Relaxed structures: Pm-3m LiTl(110) on I4/mcm Ta2Ni(110)

5 cells of LiTl(110) on 4 of Ta2Ni(110), with [1-10] along [001]; the film is strained by +1.7% and −0.4% in the plane and −0.5% along its normal. The learned potential PET-MAD placed the film on the substrate, for up to three pairs of terminations. DFT then relaxed up to 6 Å on each side of the interface, with the rest of the substrate held and the rest of the film rigid, and the same atoms of each slab alone.

The interface (25 Li, 24 Ni, 48 Ta and 25 Tl atoms), relaxed in r2SCAN+rVV10:
122
Lattice="4.8313 0 0 0 17.442 0 0 0 38.4" pbc="T T F"
Ta 2.413 2.184 7.545
Ta 4.829 6.545 7.545
Ta 2.413 10.905 7.545
Ta 4.829 15.265 7.545
Ni 1.205 0.002 8.001
Ni 3.621 0.003 8
Ni 1.205 4.363 8
Ni 3.621 4.362 8.001
Ni 1.205 8.723 8.001
Ni 3.621 8.724 8
Ni 1.205 13.084 8
Ni 3.621 13.083 8.001
Ta 4.829 2.182 8.878
Ta 2.414 6.543 8.878
Ta 4.829 10.903 8.878
Ta 2.414 15.264 8.878
Ta 2.414 0.795 10.21
Ta 2.411 3.568 10.212
Ta 4.829 5.156 10.21
Ta 4.827 7.928 10.212
Ta 2.414 9.516 10.21
Ta 2.411 12.289 10.212
Ta 4.829 13.877 10.21
Ta 4.827 16.649 10.212
Ta 0 2.181 11.588
Ta 2.416 6.542 11.588
Ta 0 10.902 11.588
Ta 2.416 15.263 11.588
Ni 1.208 0 12.358
Ni 3.623 0 12.358
Ni 1.208 4.361 12.358
Ni 3.623 4.361 12.358
Ni 1.208 8.721 12.358
Ni 3.623 8.721 12.358
Ni 1.208 13.082 12.358
Ni 3.623 13.082 12.358
Ta 2.416 2.18 13.152
Ta 0 6.541 13.152
Ta 2.416 10.901 13.152
Ta 0 15.262 13.152
Ta 0.007 0.79 14.546
Ta 0.003 3.559 14.521
Ta 2.419 5.154 14.516
Ta 2.418 7.918 14.507
Ta 0.003 9.524 14.503
Ta 0.005 12.294 14.534
Ta 2.422 13.883 14.537
Ta 2.423 16.645 14.542
Ta 2.426 2.173 15.942
Ta 0.003 6.535 15.927
Ta 2.422 10.913 15.915
Ta 0.014 15.265 16.007
Ni 1.218 8.72 16.647
Ni 3.62 8.719 16.648
Ni 1.224 0.001 16.729
Ni 1.222 4.364 16.68
Ni 3.622 4.364 16.681
Ni 1.219 13.082 16.713
Ni 3.635 13.085 16.71
Ni 3.637 17.44 16.727
Ta 0.013 2.225 17.62
Ta 2.421 6.55 17.635
Ta 0.007 10.866 17.559
Ta 2.435 15.246 17.786
Ta 0.002 7.911 18.747
Ta 2.445 0.903 18.78
Ta 2.422 3.638 18.829
Ta 0.007 5.231 18.758
Ta 2.417 9.454 18.772
Ta 2.434 12.165 18.751
Ta 0.029 16.637 18.838
Ta 0.017 13.825 18.857
Tl 0.048 11.305 20.538
Li 2.475 6.502 20.578
Tl 0.056 1.462 20.658
Li 2.531 16.611 21.067
Li 2.54 13.395 21.343
Tl 0.133 15.121 21.438
Tl 0.115 4.459 21.451
Tl 0.112 8.238 21.538
Li 2.501 2.595 21.639
Li 2.499 10.176 21.632
Li 0.146 13.327 23.645
Li 0.136 2.745 23.673
Tl 2.547 4.685 23.698
Li 0.134 6.359 23.747
Tl 2.544 8.091 23.718
Li 0.133 10.039 23.689
Tl 2.556 15.129 23.695
Li 0.15 16.894 23.665
Tl 2.564 1.035 23.903
Tl 2.56 11.711 23.929
Tl 0.142 1.151 26.167
Li 2.558 2.896 26.167
Tl 0.142 4.64 26.167
Li 2.558 6.384 26.167
Tl 0.142 8.128 26.167
Li 2.558 9.872 26.167
Tl 0.142 11.617 26.167
Li 2.558 13.361 26.167
Tl 0.142 15.105 26.167
Li 2.558 16.849 26.167
Li 0.138 2.894 28.453
Li 0.138 6.383 28.453
Li 0.138 9.871 28.453
Li 0.138 13.359 28.453
Li 0.138 16.848 28.453
Tl 2.555 1.148 28.636
Tl 2.555 4.637 28.636
Tl 2.555 8.125 28.636
Tl 2.555 11.613 28.636
Tl 2.555 15.102 28.636
Tl 0.123 1.145 30.887
Tl 0.123 4.633 30.887
Tl 0.123 8.121 30.887
Tl 0.123 11.61 30.887
Tl 0.123 15.098 30.887
Li 2.542 2.892 30.997
Li 2.542 6.381 30.997
Li 2.542 9.869 30.997
Li 2.542 13.357 30.997
Li 2.542 16.846 30.997

The strained slab of Pm-3m LiTl(110) alone (25 Li and 25 Tl atoms), relaxed in r2SCAN+rVV10:
50
Lattice="4.8313 0 0 0 17.442 0 0 0 23.04" pbc="T T F"
Li 2.593 2.9 6.694
Li 2.571 6.374 6.685
Li 2.579 9.865 6.682
Li 2.588 13.351 6.683
Li 2.584 16.851 6.686
Tl 0.171 1.151 6.803
Tl 0.16 4.622 6.793
Tl 0.155 8.115 6.798
Tl 0.168 11.603 6.794
Tl 0.166 15.099 6.79
Tl 2.595 1.147 9.064
Tl 2.584 4.645 9.061
Tl 2.579 8.132 9.063
Tl 2.592 11.612 9.057
Tl 2.592 15.104 9.056
Li 0.164 2.9 9.245
Li 0.174 6.386 9.231
Li 0.166 9.871 9.236
Li 0.183 13.358 9.233
Li 0.183 16.843 9.237
Tl 0.191 1.151 11.527
Li 2.606 2.895 11.527
Tl 0.191 4.639 11.527
Li 2.606 6.383 11.527
Tl 0.191 8.128 11.527
Li 2.606 9.872 11.527
Tl 0.191 11.616 11.527
Li 2.606 13.36 11.527
Tl 0.191 15.104 11.527
Li 2.606 16.849 11.527
Li 0.186 2.894 13.813
Li 0.186 6.382 13.813
Li 0.186 9.871 13.813
Li 0.186 13.359 13.813
Li 0.186 16.847 13.813
Tl 2.604 1.148 13.996
Tl 2.604 4.636 13.996
Tl 2.604 8.125 13.996
Tl 2.604 11.613 13.996
Tl 2.604 15.101 13.996
Tl 0.172 1.144 16.247
Tl 0.172 4.633 16.247
Tl 0.172 8.121 16.247
Tl 0.172 11.61 16.247
Tl 0.172 15.098 16.247
Li 2.59 2.892 16.358
Li 2.59 6.38 16.358
Li 2.59 9.869 16.358
Li 2.59 13.357 16.358
Li 2.59 16.846 16.358

The interface (25 Li, 24 Ni, 48 Ta and 25 Tl atoms), relaxed in r2SCAN+rVV10:
122
Lattice="4.8313 0 0 0 17.442 0 0 0 38.4" pbc="T T F"
Ta 0.003 2.179 7.393
Ta 2.419 6.54 7.393
Ta 0.003 10.9 7.393
Ta 2.419 15.261 7.393
Ta 2.42 0.768 8.525
Ta 2.418 3.587 8.526
Ta 0.004 5.129 8.525
Ta 0.002 7.947 8.526
Ta 2.42 9.489 8.525
Ta 2.418 12.307 8.526
Ta 0.004 13.85 8.525
Ta 0.002 16.668 8.526
Ta 4.83 2.18 9.939
Ta 2.414 6.54 9.939
Ta 4.83 10.9 9.939
Ta 2.414 15.261 9.939
Ni 1.211 0 10.685
Ni 1.21 4.358 10.684
Ni 3.627 4.361 10.685
Ni 1.211 8.721 10.685
Ni 3.626 8.719 10.684
Ni 1.21 13.079 10.684
Ni 3.627 13.082 10.685
Ni 3.626 17.44 10.684
Ta 2.416 2.181 11.52
Ta 0.001 6.541 11.52
Ta 2.416 10.902 11.52
Ta 0.001 15.262 11.52
Ta 0 0.794 12.87
Ta 0 3.567 12.87
Ta 2.416 5.154 12.87
Ta 2.416 7.927 12.87
Ta 0 9.515 12.87
Ta 0 12.288 12.87
Ta 2.416 13.875 12.87
Ta 2.416 16.648 12.87
Ta 2.416 2.18 14.256
Ta 0 6.541 14.256
Ta 2.416 10.901 14.256
Ta 0 15.262 14.256
Ni 1.209 4.347 15.038
Ni 3.622 4.347 15.038
Ni 1.209 8.734 15.037
Ni 3.622 8.734 15.037
Ni 1.212 0 15.062
Ni 3.619 0 15.062
Ni 1.212 13.081 15.062
Ni 3.619 13.081 15.062
Ta 0 2.169 15.844
Ta 2.416 6.541 15.788
Ta 0 10.912 15.842
Ta 2.415 15.261 15.864
Ta 2.415 3.58 17.232
Ta 0 5.139 17.163
Ta 0 7.943 17.163
Ta 2.415 9.501 17.23
Ta 4.831 13.856 17.217
Ta 4.831 16.667 17.217
Ta 2.415 0.796 17.29
Ta 2.415 12.285 17.288
Ta 2.416 6.543 18.462
Ta 4.831 2.247 18.553
Ta 4.83 10.831 18.551
Ta 2.415 15.259 18.62
Ni 1.203 0.036 19.403
Ni 3.626 0.036 19.403
Ni 1.205 4.504 19.361
Ni 3.624 4.503 19.361
Ni 1.205 8.58 19.363
Ni 3.625 8.581 19.363
Ni 1.202 13.04 19.402
Ni 3.627 13.04 19.403
Li 2.414 2.333 20.295
Li 2.414 10.748 20.288
Tl 4.83 15.258 20.468
Li 2.413 6.52 21.323
Tl 4.83 1.304 21.478
Tl 4.83 11.753 21.473
Li 2.414 13.798 21.541
Li 2.414 16.706 21.542
Tl 4.83 4.618 21.657
Tl 4.83 8.417 21.655
Tl 2.411 1.306 23.664
Tl 2.411 11.742 23.657
Li 4.827 13.576 23.723
Li 4.827 16.915 23.723
Tl 2.412 4.726 23.756
Li 4.827 6.522 23.837
Tl 2.412 8.322 23.754
Li 4.827 2.951 23.945
Li 4.827 10.098 23.941
Tl 2.41 15.246 23.981
Tl 4.827 1.291 26.222
Li 2.412 3.035 26.222
Tl 4.827 4.78 26.222
Li 2.412 6.524 26.222
Tl 4.827 8.268 26.222
Li 2.412 10.012 26.222
Tl 4.827 11.756 26.222
Li 2.412 13.501 26.222
Tl 4.827 15.245 26.222
Li 2.412 16.989 26.222
Li 4.823 3.034 28.508
Li 4.823 6.522 28.508
Li 4.823 10.011 28.508
Li 4.823 13.499 28.508
Li 4.823 16.988 28.508
Tl 2.409 1.288 28.691
Tl 2.409 4.777 28.691
Tl 2.409 8.265 28.691
Tl 2.409 11.753 28.691
Tl 2.409 15.242 28.691
Tl 4.809 1.284 30.942
Tl 4.809 4.773 30.942
Tl 4.809 8.261 30.942
Tl 4.809 11.75 30.942
Tl 4.809 15.238 30.942
Li 2.396 3.032 31.053
Li 2.396 6.521 31.053
Li 2.396 10.009 31.053
Li 2.396 13.497 31.053
Li 2.396 16.986 31.053

The interface (25 Li, 24 Ni, 48 Ta and 25 Tl atoms), relaxed in r2SCAN+rVV10:
122
Lattice="4.8313 0 0 0 17.442 0 0 0 38.4" pbc="T T F"
Ta 2.418 0.849 7.699
Ta 2.416 3.518 7.699
Ta 0.002 5.21 7.699
Ta 0 7.878 7.699
Ta 2.418 9.57 7.699
Ta 2.416 12.239 7.699
Ta 0.002 13.931 7.699
Ta 0 16.599 7.699
Ta 0.001 2.183 8.714
Ta 2.416 6.543 8.714
Ta 0.001 10.904 8.714
Ta 2.416 15.264 8.714
Ni 1.209 0.001 9.742
Ni 3.624 -0.001 9.742
Ni 1.208 4.36 9.742
Ni 3.625 4.361 9.742
Ni 1.209 8.722 9.742
Ni 3.624 8.72 9.742
Ni 1.208 13.081 9.742
Ni 3.625 13.082 9.742
Ta 2.414 2.181 10.461
Ta 4.829 6.541 10.461
Ta 2.414 10.902 10.461
Ta 4.829 15.262 10.461
Ta 0.001 0.805 11.893
Ta 4.83 3.561 11.895
Ta 2.416 5.166 11.893
Ta 2.415 7.921 11.895
Ta 0.001 9.526 11.893
Ta 4.83 12.281 11.895
Ta 2.416 13.887 11.893
Ta 2.415 16.642 11.895
Ta 2.416 2.18 13.242
Ta 0 6.541 13.242
Ta 2.416 10.901 13.242
Ta 0 15.262 13.242
Ni 1.208 0 14.036
Ni 3.623 0 14.036
Ni 1.208 4.361 14.036
Ni 3.623 4.361 14.036
Ni 1.208 8.721 14.036
Ni 3.623 8.721 14.036
Ni 1.208 13.082 14.036
Ni 3.623 13.082 14.036
Ta 0 2.177 14.817
Ta 2.416 6.549 14.817
Ta 0 10.9 14.818
Ta 2.416 15.261 14.829
Ta 2.416 0.8 16.236
Ta 2.416 3.575 16.234
Ta 0 5.165 16.215
Ta 4.83 7.927 16.242
Ta 2.416 12.275 16.24
Ta 0.001 13.881 16.218
Ta 0 16.645 16.218
Ta 2.415 9.508 16.272
Ta 0 2.194 17.532
Ta 2.416 6.586 17.54
Ta 0.001 10.846 17.537
Ta 2.416 15.248 17.576
Ni 1.217 0 18.443
Ni 3.614 0 18.443
Ni 1.231 4.364 18.446
Ni 3.6 4.364 18.446
Ni 1.202 13.096 18.441
Ni 3.632 13.096 18.441
Ni 1.218 8.723 18.555
Ni 3.611 8.722 18.554
Ta 0 6.486 18.9
Ta 2.416 2.178 18.97
Ta 2.418 10.959 18.962
Ta 0 15.306 18.969
Tl 0 1.02 20.721
Li 2.414 5.923 20.656
Tl 0.003 11.637 20.665
Li 2.419 13.721 20.678
Li 2.416 16.74 20.787
Tl 0 4.148 20.877
Tl 4.806 8.223 21.153
Li 2.388 9.279 21.217
Li 2.417 2.714 21.745
Tl 0.004 14.936 21.755
Tl 2.424 11.599 23.034
Li 0.012 6.114 23.184
Li 0.007 2.683 23.446
Li 0.009 9.807 23.518
Tl 2.425 7.885 23.642
Tl 2.422 14.972 23.637
Tl 2.425 0.847 23.69
Tl 2.426 4.601 23.71
Li 0.011 16.867 23.672
Li 0.007 13.081 23.755
Tl 0.009 0.986 26.001
Li 2.424 2.731 26.001
Tl 0.009 4.475 26.001
Li 2.424 6.219 26.001
Tl 0.009 7.963 26.001
Li 2.424 9.707 26.001
Tl 0.009 11.452 26.001
Li 2.424 13.196 26.001
Tl 0.009 14.94 26.001
Li 2.424 16.684 26.001
Li 0.004 2.729 28.287
Li 0.004 6.218 28.287
Li 0.004 9.706 28.287
Li 0.004 13.194 28.287
Li 0.004 16.683 28.287
Tl 2.422 0.983 28.47
Tl 2.422 4.472 28.47
Tl 2.422 7.96 28.47
Tl 2.422 11.448 28.47
Tl 2.422 14.937 28.47
Tl 4.821 0.98 30.721
Tl 4.821 4.468 30.721
Tl 4.821 7.957 30.721
Tl 4.821 11.445 30.721
Tl 4.821 14.933 30.721
Li 2.409 2.727 30.832
Li 2.409 6.216 30.832
Li 2.409 9.704 30.832
Li 2.409 13.193 30.832
Li 2.409 16.681 30.832
